Computed properties of Cs3RhClF5 (Cm)

Cs3RhClF5 was built from Rb3RhCl6 (P-3m1; itself a constructed crystal) by replacing 83.3% of the Cl by F in an ordered pattern, then replacing Rb by Cs.

How was it computed?
Our DFT code relaxed the cell in HSE06, with our DFT code's soft PAW datasets, plane waves to 420 eV, Gaussian smearing of 0.02 eV. A copy was also relaxed with r2SCAN (our DFT code) and r2SCAN+SOC (our DFT code).

Computing times, on virtual CPUs of a shared AMD EPYC server
Method | k-points | One run
HSE06 (our DFT code) | 5×5×4 | 74 s on 4 CPUs
r2SCAN (our DFT code) | 5×5×4 | 97 s on 1 CPU
r2SCAN+SOC (our DFT code) | 5×5×4 | 94 s on 2 CPUs
mTASK (VASP) | 5×5×4 | not given
Hartree-Fock (our DFT code) | 3×3×2 | 2.4 min on 1 CPU
One run is the wall time to compute the 10-atom cell from scratch, at fixed geometry with those k-points, plus any analysis of its bands, orbitals and charges, which differs between methods.

What does the calculation predict?
Property | HSE06 | r2SCAN | r2SCAN+SOC
Band gap (eV) | 4.22 | 2.43 | 2.38
Formation energy (eV/atom) | −2.362 | −2.445 | −2.447
Volume per atom (Å³) | 28.91 | 27.41 | 27.42

In HSE06 the gap is indirect. Hartree-Fock typically makes a semiconductor's gap 5.9 eV too wide. Hartree-Fock in our DFT code disagrees on the band gap, giving 12.46 eV. Local-orbital vdW-DF-cx in the program SIESTA disagrees on the volume per atom, giving 25.38 Å³.

What is known of its stability?
At 0 K, PBEsol in our DFT code finds no imaginary vibration at the zone centre.

Where are the atoms?
The crystal is monoclinic (Cm). Its primitive cell in fractional coordinates:
a, b, c = 6.745, 6.742, 7.443 Å; α, β, γ = 90°, 81.72°, 119.98°
F 0.1197 0.8532 0.649
F 0.867 0.1402 0.3564
F 0.1197 0.2665 0.649
F 0.867 0.7268 0.3564
F 0.7044 0.8522 0.6754
Cl 0.3424 0.1712 0.283
Cs 0.9435 0.9718 0.9961
Cs 0.3694 0.6847 0.4063
Cs 0.6675 0.3338 0.6307
Rh 0.9993 0.9996 0.4978

Rh has 1 Cl at 2.35 and 5 F at 1.98 to 1.99 Å.